Relaxed point defects in In4GeSb2Te (I-42m)

Each is one defect in a periodic cell, named by the atoms that it adds and removes. Nearby atoms may have rearranged, and its site needn't be the most stable one. Unless it was free, the lattice is the bulk crystal's, which may come from another functional.

One interstitial Te atom (Ge6In24Sb12Te7, charge +1, atomic moments summing to 0.6 μB), relaxed in r2SCAN+rVV10:
49
Lattice="3.2209 -9.6627 -6.4489 3.2209 9.6627 -6.4489 9.6627 -3.2209 6.4489" pbc="T T T"
Sb 6.446 -3.212 -9.667
Sb 9.688 -0.052 -9.649
In 4.72 -4.731 -8.035
In 8.153 -1.748 -8.011
In 4.85 1.742 -7.96
Ge 9.639 -3.28 -6.529
Ge 3.272 -3.242 -6.47
Te 6.446 -6.479 -6.438
Te 12.883 -0.053 -6.411
Te 6.463 -0.05 -6.43
Ge 3.286 3.148 -6.435
Ge 3.259 9.587 -6.389
Te 12.095 -5.549 -5.972
In 8.231 -4.767 -4.881
In 11.146 -1.871 -4.935
In 8.206 1.719 -4.912
In 4.689 4.721 -4.892
In 4.734 -8.239 -4.842
In 4.712 -1.805 -4.842
In 14.599 -4.551 -4.712
Sb 9.606 -0.15 -3.359
Sb 6.371 3.12 -3.313
Sb 3.267 -6.453 -3.241
Sb 9.661 -6.497 -3.154
Sb 6.505 -3.252 -3.243
Sb 3.22 -0.072 -3.203
Sb 12.875 -3.087 -3.069
In 11.653 1.085 -2.013
In 7.733 5.072 -1.934
In 5.019 -4.985 -1.616
In 11.446 -4.987 -1.566
In 7.938 -1.519 -1.559
In 4.931 1.442 -1.569
In 11.375 -11.52 -1.471
In 7.913 -7.977 -1.543
In 1.481 -1.545 -1.543
Ge 6.45 -6.457 -0.009
Te 3.262 -3.265 -0.008
Te 9.678 -3.255 0.002
Ge 6.44 -0.029 -0.043
Te 10.6 1.863 0.471
In 11.465 -7.947 1.532
In 4.971 -1.478 1.545
In 7.939 -5.012 1.554
In 11.416 -1.542 1.603
In 7.856 1.297 1.676
Sb 9.719 -6.468 3.176
Sb 6.496 -3.216 3.161
Sb 9.665 -0.145 3.349

One interstitial Te atom (Ge6In24Sb12Te7, charge +3, atomic moments summing to 0.6 μB), relaxed in r2SCAN+rVV10:
49
Lattice="3.2209 -9.6627 -6.4489 3.2209 9.6627 -6.4489 9.6627 -3.2209 6.4489" pbc="T T T"
Sb 6.36 -3.186 -9.695
Sb 9.644 -0.069 -9.66
Sb 6.414 3.193 -9.69
In 4.688 1.705 -8.042
In 8.145 -1.739 -7.948
In 5.057 -4.875 -7.607
Ge 9.644 -3.287 -6.485
Te 6.455 0.048 -6.457
Ge 3.289 -3.205 -6.434
Te 12.845 -0.041 -6.379
Te 6.699 -6.647 -6.201
In 14.647 -4.555 -5.122
In 4.619 4.699 -4.965
In 11.063 -1.816 -4.888
In 4.787 -1.688 -4.869
In 8.201 1.791 -4.905
In 4.678 -8.238 -4.795
In 8.35 -4.716 -4.753
Sb 6.44 -3.293 -3.25
Sb 3.222 0.019 -3.272
Sb 9.634 -0.015 -3.295
Sb 6.414 3.288 -3.329
Te 12.907 -6.554 -3.169
Sb 12.816 -3.315 -3.195
Sb 9.797 -6.545 -3.093
In 1.486 -1.488 -1.657
In 7.899 -1.489 -1.672
In 5.034 1.486 -1.693
In 11.411 1.477 -1.742
In 7.877 5.017 -1.693
In 11.31 -11.334 -1.571
In 4.918 -4.988 -1.593
In 7.876 -8.015 -1.51
In 11.218 -4.754 -1.208
Ge 0.106 0.135 -0.159
Te 9.646 3.237 -0.236
Ge 6.33 -0.124 -0.132
Ge 12.85 0.038 -0.132
Ge 6.449 -6.404 -0.043
Te 3.17 -3.218 -0.047
Te 9.52 -3.015 0.197
In 7.873 1.354 1.326
In 11.421 -7.952 1.546
In 4.895 -1.515 1.543
In 7.872 -4.979 1.596
In 11.498 -1.346 1.58
Sb 9.693 -6.425 3.136
Sb 6.442 -3.173 3.178
Sb 9.759 0.112 3.353

One interstitial Te atom (Ge6In24Sb12Te7, charge -1, atomic moments summing to 0.5 μB), loosely relaxed in r2SCAN+rVV10:
49
Lattice="3.2209 -9.6627 -6.4489 3.2209 9.6627 -6.4489 9.6627 -3.2209 6.4489" pbc="T T T"
Sb 6.432 -3.154 -9.604
In 8.196 -1.69 -7.969
In 4.687 1.811 -7.981
In 4.713 -4.482 -7.811
Ge 3.237 -9.601 -6.403
Te 6.414 -6.353 -6.365
Te 12.872 0.047 -6.388
Te 6.426 0.092 -6.412
Ge 9.535 -3.176 -6.283
Ge 3.212 3.224 -6.348
Te 6.43 6.488 -6.319
In 4.372 -1.486 -5.054
In 8.225 1.937 -4.925
In 4.718 -8.157 -4.804
In 14.653 -4.631 -4.839
In 11.107 -1.704 -4.817
In 4.671 4.721 -4.78
In 8.152 -4.64 -4.626
Sb 6.027 -3.134 -3.559
Sb 9.693 -6.747 -3.52
Sb 9.639 0.134 -3.277
Sb 3.252 -6.395 -3.153
Sb 12.909 -3.156 -3.221
Sb 6.416 3.231 -3.153
Sb 6.482 -9.599 -3.143
Sb 12.902 3.162 -3.054
Sb 3.304 0.038 -2.989
Sb 9.518 6.437 -2.951
In 7.61 -1.368 -2.073
In 11.388 -5.141 -1.955
Te 8.938 -3.86 -1.555
In 11.425 -11.359 -1.539
In 7.985 -7.802 -1.537
In 4.987 -4.799 -1.545
In 1.466 -1.45 -1.489
In 11.347 1.444 -1.447
In 5.018 1.56 -1.352
In 7.734 4.978 -1.386
Ge 6.502 -0.135 -0.052
Ge 12.632 -6.319 -0.03
Ge 6.558 -6.218 0.014
Te 9.646 3.259 0.068
Te 9.189 -2.571 1.132
In 8.121 1.187 1.48
In 11.395 -7.9 1.652
In 5.029 -1.46 1.689
In 7.873 -4.962 1.932
In 11.604 -1.37 1.909
Sb 9.793 0.134 3.451

In in place of one Ge atom (Ge5In25Sb12Te6, charge +1), relaxed in r2SCAN+rVV10:
48
Lattice="3.2209 -9.6627 -6.4489 3.2209 9.6627 -6.4489 9.6627 -3.2209 6.4489" pbc="T T T"
Sb 6.418 -3.231 -9.629
Sb 9.703 0.006 -9.597
Sb 6.455 3.222 -9.624
In 4.727 -4.718 -7.964
In 8.185 -1.754 -8.014
In 4.693 1.733 -8.019
Te 6.46 0.01 -6.458
Ge 3.23 3.224 -6.452
Te 6.362 6.482 -6.473
Te 6.506 -6.41 -6.393
Ge 3.241 -3.211 -6.429
Ge 9.679 -3.198 -6.435
Ge 9.654 3.202 -6.44
In 4.751 -1.768 -4.884
In 11.163 -1.748 -4.863
In 8.175 1.749 -4.857
In 4.798 -8.159 -4.814
In 14.546 -4.758 -4.825
In 8.234 -4.665 -4.837
In 4.652 4.705 -4.848
Sb 3.307 0.068 -3.282
Sb 12.825 3.146 -3.27
Sb 9.552 6.388 -3.306
Sb 9.678 -6.441 -3.197
Sb 6.461 -3.219 -3.193
Sb 12.853 -3.23 -3.176
Sb 9.666 -0.004 -3.239
Sb 6.434 3.243 -3.237
In 1.567 -1.544 -1.863
In 4.958 -4.946 -1.567
In 7.931 -1.468 -1.569
In 7.96 -7.921 -1.55
In 11.402 -4.975 -1.541
In 11.371 1.444 -1.547
In 4.999 1.509 -1.547
In 7.887 4.951 -1.545
In 12.873 -12.873 -0.002
Te 9.738 -9.708 -0.004
Te 9.646 -3.23 0.026
Ge 6.441 -0.019 0.001
Te 9.617 3.19 -0.008
In 11.4 -1.465 1.543
In 4.906 -1.438 1.543
In 11.468 -7.945 1.566
In 7.889 -4.979 1.559
In 7.874 1.475 1.57
Sb 9.705 0.06 3.187
In 8.105 -1.72 4.593

In in place of one Ge atom (Ge5In25Sb12Te6, charge +3, atomic moments summing to 1 μB), relaxed in r2SCAN+rVV10:
48
Lattice="3.2209 -9.6627 -6.4489 3.2209 9.6627 -6.4489 9.6627 -3.2209 6.4489" pbc="T T T"
Sb 6.459 -3.28 -9.673
Sb 6.388 3.216 -9.668
Sb 9.677 -0.051 -9.634
In 4.677 -4.682 -7.98
In 8.142 -1.763 -8.01
In 4.681 1.703 -8.023
Ge 9.633 -3.23 -6.462
Te 6.419 -0.011 -6.46
Te 6.464 -6.404 -6.442
Ge 3.217 -3.175 -6.44
Te 12.871 -0.007 -6.441
Ge 9.632 3.177 -6.445
Te 6.425 6.394 -6.432
In 4.702 -1.753 -4.858
In 11.105 -1.765 -4.898
In 8.16 1.704 -4.882
In 4.667 4.624 -4.877
In 4.842 -8.084 -4.779
In 14.473 -4.898 -4.798
In 8.18 -4.659 -4.839
Sb 12.859 -3.214 -3.257
Sb 9.644 -0.034 -3.258
Sb 12.786 3.132 -3.265
Sb 6.439 3.202 -3.253
Sb 9.562 6.374 -3.298
Sb 9.649 -6.431 -3.23
Sb 6.427 -3.214 -3.197
Sb 3.239 0.063 -3.21
In 11.202 -11.27 -1.832
In 1.648 -1.725 -1.819
In 7.927 -7.914 -1.598
In 4.966 -4.991 -1.609
In 11.395 -4.977 -1.588
In 7.928 -1.481 -1.578
In 11.37 1.384 -1.57
In 7.851 4.948 -1.58
In 4.996 1.505 -1.549
Te 9.612 3.171 -0.08
Te 9.649 -3.237 -0.007
Ge 6.456 -0.01 -0.016
Ge 12.871 -0.047 -0.01
In 11.429 -7.919 1.526
In 7.897 -4.971 1.511
In 11.374 -1.497 1.549
In 4.944 -1.442 1.52
In 7.874 1.486 1.57
Sb 9.695 0.052 3.197
In 9.62 -3.194 6.407

In in place of one Ge atom (Ge5In25Sb12Te6, charge -1), relaxed in r2SCAN+rVV10:
48
Lattice="3.2209 -9.6627 -6.4489 3.2209 9.6627 -6.4489 9.6627 -3.2209 6.4489" pbc="T T T"
Sb 6.415 -3.261 -9.645
Sb 6.451 3.24 -9.642
In 8.2 -1.771 -8.053
In 4.685 -4.755 -8.031
In 4.684 1.745 -8.04
Ge 9.67 -3.228 -6.462
Te 6.453 -0.011 -6.483
Te 12.85 -0.001 -6.459
Ge 9.657 3.209 -6.45
Te 6.43 6.392 -6.467
Te 6.47 -6.449 -6.446
In 8.196 -4.698 -4.886
In 4.703 -1.773 -4.933
In 11.129 -1.763 -4.869
In 8.172 1.745 -4.874
In 4.652 4.682 -4.876
In 4.728 -8.163 -4.813
In 14.546 -4.759 -4.827
Sb 6.425 -3.24 -3.253
Sb 3.236 -0.029 -3.315
Sb 6.468 -9.655 -3.192
Sb 9.647 -6.465 -3.242
Sb 12.832 -3.241 -3.184
Sb 9.643 -0.013 -3.236
Sb 6.416 3.22 -3.241
In 11.359 -11.37 -1.651
In 1.518 -1.535 -1.659
In 7.917 -7.917 -1.555
In 4.972 -4.974 -1.558
In 11.377 -5.004 -1.564
In 7.881 -1.486 -1.6
In 4.94 1.444 -1.621
In 11.403 1.473 -1.604
In 7.908 4.973 -1.61
Ge 12.872 -6.492 -0.019
Te 9.616 -3.241 -0.011
Ge 6.386 -0.035 -0.029
Ge 12.858 -0.013 -0.02
Te 9.604 3.188 -0.034
In 12.875 6.419 -0.016
In 4.899 -1.492 1.549
In 7.864 1.457 1.518
In 11.398 -7.964 1.565
In 7.879 -4.982 1.587
In 11.376 -1.488 1.551
Sb 9.627 0.025 3.148
Sb 9.657 -6.475 3.162
Sb 6.395 -3.208 3.168

In in place of one Ge atom (Ge5In25Sb12Te6, charge +2, atomic moments summing to 0.5 μB), relaxed in r2SCAN+rVV10:
48
Lattice="3.2209 -9.6627 -6.4489 3.2209 9.6627 -6.4489 9.6627 -3.2209 6.4489" pbc="T T T"
Sb 6.403 3.212 -9.656
Sb 6.434 -3.262 -9.605
Sb 9.699 -0.061 -9.639
In 4.695 -4.706 -7.956
In 8.179 -1.772 -7.999
In 4.683 1.724 -8.004
Te 6.46 0.004 -6.466
Te 6.388 6.45 -6.472
Te 6.48 -6.426 -6.414
Ge 3.221 -3.197 -6.423
Ge 9.67 -3.217 -6.426
Ge 3.231 3.227 -6.448
Ge 9.642 3.187 -6.441
In 4.749 -1.764 -4.891
In 11.157 -1.76 -4.859
In 8.169 1.729 -4.862
In 4.828 -8.119 -4.78
In 8.211 -4.666 -4.818
In 4.661 4.691 -4.844
In 14.563 -4.766 -4.739
Sb 3.322 0.087 -3.294
Sb 9.581 6.394 -3.272
Sb 9.663 -6.446 -3.202
Sb 6.448 -3.21 -3.189
Sb 12.835 -3.23 -3.163
Sb 9.678 0.001 -3.243
Sb 12.829 3.18 -3.241
Sb 6.459 3.25 -3.237
In 11.332 -11.31 -1.857
In 1.636 -1.549 -1.853
In 7.931 -7.93 -1.581
In 4.962 -4.971 -1.59
In 7.947 -1.459 -1.575
In 5.014 1.516 -1.56
In 11.375 -4.975 -1.531
In 11.384 1.45 -1.545
In 7.899 4.952 -1.534
Te 9.701 -9.702 -0.007
Te 9.632 -3.223 0.032
Ge 6.461 0.001 -0.011
Te 9.66 3.22 -0.002
In 12.829 6.416 -0.023
In 11.426 -7.927 1.548
In 4.954 -1.466 1.509
In 11.396 -1.465 1.535
In 7.886 -4.982 1.55
In 7.891 1.506 1.555
Sb 9.713 0.09 3.167

In in place of one Sb atom (Ge6In25Sb11Te6, charge +4), relaxed in r2SCAN+rVV10:
48
Lattice="3.2209 -9.6627 -6.4489 3.2209 9.6627 -6.4489 9.6627 -3.2209 6.4489" pbc="T T T"
Sb 6.515 -3.26 -9.655
Sb 9.664 0.033 -9.58
In 4.722 -4.729 -8.089
In 8.178 -1.755 -7.991
In 4.405 1.465 -7.642
Te 6.483 -6.393 -6.478
Ge 3.357 -3.191 -6.502
Ge 9.68 -3.22 -6.465
Ge 15.965 -3.204 -6.485
Te 6.45 -0.057 -6.375
Ge 9.657 3.142 -6.361
Te 6.372 6.545 -6.396
In 5.063 -8.497 -5.232
In 14.687 -4.839 -4.866
In 8.217 -4.66 -4.864
In 11.092 -1.726 -4.884
In 4.641 -1.74 -4.766
In 8.162 1.696 -4.799
In 4.784 4.674 -4.817
In 14.995 -1.062 -4.374
Sb 9.745 -6.411 -3.31
Sb 12.925 -3.244 -3.31
Sb 6.421 -3.243 -3.242
Sb 9.628 -0.062 -3.204
Sb 3.223 0.067 -3.203
Sb 6.487 3.217 -3.193
Sb 12.859 3.192 -3.165
Sb 9.649 6.422 -3.237
In 11.368 -11.341 -1.69
In 7.886 -7.699 -1.711
In 1.464 -1.422 -1.643
In 11.321 1.444 -1.596
In 5.017 1.481 -1.57
In 7.932 4.974 -1.564
In 11.373 -4.982 -1.533
In 7.878 -1.503 -1.54
In 5.198 -4.663 -1.206
Te 9.57 -9.609 -0.09
Te 9.668 -3.223 0
Ge 6.43 -0.009 0.013
Ge 12.855 0.142 0.046
Te 9.673 3.227 -0.022
In 11.23 -7.674 1.339
In 7.953 1.45 1.523
In 7.936 -4.96 1.586
In 11.415 -1.476 1.558
In 4.978 -1.429 1.635
Sb 9.687 0.017 3.177

In in place of one Sb atom (Ge6In25Sb11Te6, charge -2), relaxed in r2SCAN+rVV10:
48
Lattice="3.2209 -9.6627 -6.4489 3.2209 9.6627 -6.4489 9.6627 -3.2209 6.4489" pbc="T T T"
Sb 6.398 -3.237 -9.701
In 6.411 3.212 -9.705
In 8.173 -1.769 -8.063
In 4.757 1.777 -8.097
In 4.645 -4.678 -8.018
Te 6.445 -6.457 -6.512
Ge 9.636 -3.24 -6.469
Te 6.429 -0.046 -6.447
Te 6.439 6.442 -6.432
In 8.152 -4.707 -4.888
In 14.602 -4.66 -4.888
In 4.694 -1.805 -4.894
In 11.128 -1.76 -4.908
In 8.205 1.75 -4.93
In 4.644 4.674 -4.909
In 4.629 -8.115 -4.827
Sb 6.408 -9.692 -3.288
Sb 9.683 0.018 -3.258
Sb 6.429 3.206 -3.278
Sb 9.607 -6.482 -3.246
Sb 6.436 -3.237 -3.203
Sb 12.841 -3.216 -3.226
Sb 3.208 -0.043 -3.244
Sb 9.65 6.428 -3.233
In 4.865 -5.04 -1.659
In 7.835 -7.96 -1.597
In 11.382 -4.994 -1.633
In 1.447 -1.528 -1.59
In 7.931 -1.464 -1.625
In 4.962 1.456 -1.62
In 11.452 1.461 -1.588
In 7.883 4.949 -1.603
In 11.398 -11.463 -1.547
Te 9.615 -9.673 -0.058
Ge 12.794 -6.451 0
Ge 6.428 -6.392 -0.049
Te 9.641 -3.233 -0.016
Ge 12.865 -0.087 -0.017
Ge 0.055 -0.016 0.002
Ge 6.44 -0.018 -0.034
Te 9.646 3.202 -0.024
In 11.42 -8.014 1.61
In 7.891 -4.989 1.58
In 4.964 -1.482 1.571
In 11.371 -1.481 1.605
In 7.891 1.459 1.565
Sb 9.651 -6.45 3.169
Sb 9.613 -0.014 3.242

In in place of one Sb atom (Ge6In25Sb11Te6, charge +1, atomic moments summing to 1.6 μB), relaxed in r2SCAN+rVV10:
48
Lattice="3.2209 -9.6627 -6.4489 3.2209 9.6627 -6.4489 9.6627 -3.2209 6.4489" pbc="T T T"
Sb 6.44 -3.213 -9.687
Sb 9.618 0 -9.692
In 4.693 -4.699 -8.062
In 8.178 -1.757 -8.025
In 4.665 1.695 -7.987
Te 6.437 -6.447 -6.488
Ge 9.653 -3.235 -6.461
Ge 9.644 3.15 -6.45
Te 6.409 6.442 -6.458
Te 6.415 -0.047 -6.431
In 4.684 -8.215 -4.95
In 8.17 -4.706 -4.892
In 14.617 -4.706 -4.884
In 4.671 -1.803 -4.856
In 11.132 -1.76 -4.892
In 8.166 1.698 -4.86
In 4.689 4.697 -4.857
Sb 9.655 -6.473 -3.276
In 3.173 -6.431 -3.26
Sb 6.419 -3.267 -3.224
Sb 12.87 -3.238 -3.244
Sb 3.216 -0.03 -3.241
Sb 9.644 -0.046 -3.233
Sb 6.436 3.209 -3.247
Sb 12.833 3.209 -3.233
Sb 9.617 6.441 -3.247
In 11.4 -11.415 -1.646
In 7.898 -7.919 -1.631
In 11.368 -4.997 -1.613
In 1.458 -1.492 -1.609
In 7.893 -1.499 -1.577
In 4.961 1.46 -1.611
In 11.368 1.453 -1.591
In 7.891 4.953 -1.588
In 4.961 -4.98 -1.535
Te 9.627 -9.677 -0.057
Ge 12.881 -6.452 -0.037
Te 9.642 -3.253 -0.015
Ge 6.421 -0.008 -0.025
Ge 12.872 0.03 -0.003
Te 9.651 3.215 -0.018
Ge 12.834 6.425 -0.048
In 11.327 -7.892 1.495
In 7.859 -4.968 1.55
In 4.937 -1.462 1.547
In 11.421 -1.523 1.548
In 7.921 1.445 1.546
Sb 9.681 -0.008 3.178

In in place of one Sb atom (Ge6In25Sb11Te6, charge +3, atomic moments summing to 0.5 μB), loosely relaxed in r2SCAN+rVV10:
48
Lattice="3.2209 -9.6627 -6.4489 3.2209 9.6627 -6.4489 9.6627 -3.2209 6.4489" pbc="T T T"
In 5.878 2.544 -10.218
Sb 6.463 -3.224 -9.686
Sb 9.652 0.017 -9.641
In 4.684 -4.686 -8.096
In 8.182 -1.77 -8.029
In 4.617 1.539 -7.733
Te 6.467 -6.399 -6.51
Ge 3.264 -3.194 -6.516
Ge 9.669 -3.219 -6.47
Ge 15.929 -3.179 -6.47
Te 6.472 -0.1 -6.365
Ge 9.621 3.131 -6.421
Te 6.343 6.496 -6.427
In 5.018 -8.44 -5.232
In 14.598 -4.773 -4.861
In 8.217 -4.686 -4.876
In 11.097 -1.728 -4.892
In 4.62 -1.772 -4.831
In 8.163 1.698 -4.808
In 4.698 4.669 -4.828
Sb 9.716 -6.417 -3.274
Sb 6.396 -3.26 -3.266
Sb 12.899 -3.184 -3.272
Sb 9.632 -0.052 -3.209
Sb 3.225 0.027 -3.216
Sb 6.465 3.239 -3.225
Sb 12.877 3.175 -3.21
Sb 9.645 6.411 -3.237
In 11.332 -11.325 -1.663
In 7.892 -7.791 -1.685
In 11.379 -4.931 -1.563
In 7.872 -1.507 -1.56
In 1.436 -1.416 -1.634
In 11.371 1.432 -1.591
In 5.022 1.469 -1.612
In 7.918 4.964 -1.563
In 5.115 -4.718 -1.288
Te 9.546 -9.617 -0.091
Te 9.638 -3.237 0.003
Ge 6.433 -0.001 0
Ge 12.858 0.046 0.034
Te 9.674 3.21 -0.036
In 11.328 -7.847 1.392
In 7.931 1.474 1.539
In 7.9 -4.989 1.564
In 4.986 -1.464 1.59
In 11.394 -1.503 1.577
Sb 9.664 0.016 3.181

Ge in place of one In atom (Ge7In23Sb12Te6, charge -1), loosely relaxed in r2SCAN+rVV10:
48
Lattice="3.2209 -9.6627 -6.4489 3.2209 9.6627 -6.4489 9.6627 -3.2209 6.4489" pbc="T T T"
Sb 6.451 -3.173 -9.719
Sb 9.481 -0.06 -9.747
Sb 6.366 3.034 -9.737
In 4.721 -4.646 -8.081
In 8.193 -1.808 -7.968
In 4.63 1.724 -7.962
Te 6.584 -6.298 -6.643
Ge 3.23 -3.245 -6.446
Ge 9.722 -3.246 -6.424
Te 6.429 -0.02 -6.433
Te 12.856 0.018 -6.449
Ge 3.312 -9.56 -6.284
Ge 4.837 -8.036 -4.915
In 8.219 -4.687 -4.873
In 14.633 -4.621 -4.853
In 4.675 -1.749 -4.858
In 11.151 -1.73 -4.854
In 8.214 1.752 -4.894
In 4.694 4.72 -4.889
Sb 6.484 3.257 -3.282
Sb 9.627 -6.498 -3.239
Sb 6.417 -3.262 -3.241
Sb 12.841 -3.242 -3.191
Sb 3.227 0.006 -3.198
Sb 9.643 -0.009 -3.216
In 7.83 -8 -1.665
In 4.904 -5.078 -1.671
In 11.368 -5.031 -1.57
In 7.883 -1.504 -1.571
In 5.034 1.515 -1.624
In 11.406 1.485 -1.585
In 7.947 4.974 -1.587
In 11.462 -11.416 -1.48
In 1.455 -1.407 -1.494
Ge 6.444 -6.464 -0.065
Te 3.241 -3.245 -0.051
Te 9.667 -3.223 0.009
Ge 6.43 0.003 -0.001
Ge 12.838 0.019 0.026
Te 9.661 3.215 -0.001
In 11.425 -7.933 1.615
In 7.899 -4.984 1.563
In 4.944 -1.46 1.603
In 11.403 -1.452 1.636
In 7.93 1.464 1.564
Sb 9.678 -6.401 3.249
Sb 6.488 -3.198 3.245
Sb 9.637 0.009 3.258

Te in place of one In atom (Ge6In23Sb12Te7, charge +1), relaxed in r2SCAN+rVV10:
48
Lattice="3.2209 -9.6627 -6.4489 3.2209 9.6627 -6.4489 9.6627 -3.2209 6.4489" pbc="T T T"
Te 7.193 0.752 -10.574
Sb 6.485 -3.206 -9.663
Sb 9.747 -0.052 -9.628
Sb 6.36 3.297 -9.62
In 4.845 -4.73 -7.959
In 8.248 -1.806 -7.956
In 4.633 1.778 -7.929
Ge 3.283 -3.206 -6.513
Te 6.445 -0.01 -6.461
Te 12.816 0.008 -6.453
Te 6.429 6.378 -6.485
Ge 9.688 -3.303 -6.405
Ge 9.64 3.217 -6.377
Te 6.328 -6.56 -6.332
In 8.113 -4.796 -4.963
In 14.491 -4.854 -4.871
In 4.678 -1.741 -4.857
In 8.145 1.71 -4.851
In 4.67 4.674 -4.852
In 11.112 -1.786 -4.843
Sb 9.686 -6.412 -3.266
Sb 6.489 -3.205 -3.284
Sb 12.91 -3.195 -3.221
Sb 9.689 0.007 -3.24
Sb 3.29 0.062 -3.214
Sb 6.448 3.249 -3.234
In 11.423 -11.282 -1.57
In 7.941 -7.775 -1.565
In 11.427 -4.958 -1.6
In 5.096 -4.944 -1.591
In 7.929 -1.462 -1.605
In 1.585 -1.444 -1.591
In 11.422 1.476 -1.586
In 7.93 4.991 -1.609
In 4.933 1.616 -1.514
Ge 6.433 0.03 -0.073
Te 9.574 3.136 -0.054
Ge 12.731 6.294 -0.078
Te 9.651 -3.234 -0.016
Ge 12.8 0.01 0.064
In 4.993 -1.515 1.443
In 11.381 -7.852 1.453
In 7.927 -4.947 1.605
In 11.351 -1.511 1.615
In 7.878 1.403 1.61
Sb 9.706 -6.412 3.249
Sb 6.472 -3.154 3.241
Sb 9.713 0.069 3.256

Te in place of one In atom (Ge6In23Sb12Te7, charge -1), relaxed in r2SCAN+rVV10:
48
Lattice="3.2209 -9.6627 -6.4489 3.2209 9.6627 -6.4489 9.6627 -3.2209 6.4489" pbc="T T T"
Te 7.432 1.007 -10.839
Sb 6.491 -3.183 -9.66
Sb 9.808 -0.233 -9.701
Sb 6.161 3.405 -9.657
In 4.838 -4.699 -7.973
In 8.286 -1.81 -7.974
In 4.631 1.811 -7.951
Ge 3.286 -3.163 -6.515
Te 6.489 0.034 -6.508
Te 6.443 -6.455 -6.388
Ge 9.737 -3.265 -6.397
In 8.196 -4.742 -4.919
In 4.734 -1.702 -4.894
In 11.191 -1.717 -4.89
In 8.202 1.778 -4.905
In 4.683 4.72 -4.878
In 14.567 -4.757 -4.84
Sb 6.468 -3.223 -3.275
Sb 9.699 0.031 -3.273
Sb 6.47 3.267 -3.264
Sb 9.649 -6.464 -3.231
Sb 12.909 -3.173 -3.216
Sb 3.302 0.062 -3.22
In 4.935 -4.992 -1.68
In 11.45 -11.341 -1.557
In 7.877 -7.963 -1.638
In 11.42 -4.962 -1.635
In 7.939 -1.456 -1.64
In 1.569 -1.433 -1.596
In 11.42 1.49 -1.577
In 7.951 4.988 -1.598
In 4.979 1.617 -1.533
Ge 6.427 -6.438 -0.085
Ge 6.458 0.013 -0.076
Ge 12.737 6.259 -0.095
Te 9.686 -9.61 0.001
Te 3.239 -3.231 -0.028
Te 9.667 -3.211 -0.024
Te 9.592 3.147 -0.012
Ge 12.805 0.014 0.071
In 11.366 -7.713 1.521
In 7.899 -4.969 1.532
In 5.099 -1.559 1.49
In 11.357 -1.477 1.643
In 7.883 1.422 1.592
Sb 9.634 -6.355 3.243
Sb 6.525 -3.224 3.233
Sb 9.687 0.069 3.275

Te in place of one Sb atom (Ge6In24Sb11Te7, charge -1), relaxed in r2SCAN+rVV10:
48
Lattice="3.2209 -9.6627 -6.4489 3.2209 9.6627 -6.4489 9.6627 -3.2209 6.4489" pbc="T T T"
Te 5.74 2.441 -10.376
Sb 6.435 -3.208 -9.668
Sb 9.667 0.046 -9.617
In 4.698 -4.695 -8.018
In 8.174 -1.735 -8.024
In 4.561 1.592 -7.904
Ge 9.675 -3.195 -6.455
Te 6.518 -6.38 -6.444
Ge 3.324 -3.19 -6.387
Te 6.501 0.029 -6.401
Ge 3.283 3.298 -6.398
In 4.874 -8.356 -5.09
In 14.65 -4.656 -4.872
In 11.165 -1.728 -4.876
In 8.365 1.858 -4.914
In 8.233 -4.592 -4.779
In 4.852 -1.785 -4.765
In 4.79 4.774 -4.831
Sb 12.902 3.149 -3.259
Sb 9.642 -6.491 -3.231
Sb 12.786 -3.343 -3.199
Sb 3.265 -0.027 -3.221
Sb 9.653 -0.016 -3.224
Sb 6.496 3.207 -3.235
Sb 6.37 -3.409 -3.061
In 4.225 -5.192 -1.881
In 11.367 -11.365 -1.589
In 1.472 -1.527 -1.636
In 7.873 -1.532 -1.608
In 11.424 1.431 -1.587
In 5.004 1.476 -1.573
In 7.921 4.986 -1.58
In 7.778 -7.761 -1.528
In 11.363 -5.087 -1.522
Ge 6.241 -6.141 -0.189
Te 9.548 -9.592 -0.119
Te 9.697 -3.209 0.012
Ge 6.47 -0.01 0.006
Te 9.694 3.23 -0.015
Te 3.208 -3.069 0.085
In 11.396 -7.922 1.482
In 7.904 -5.026 1.523
In 11.477 -1.478 1.587
In 4.986 -1.423 1.647
In 7.948 1.481 1.561
Sb 6.476 -3.236 3.211
Sb 9.691 0 3.212
Ge 9.645 -3.261 6.323
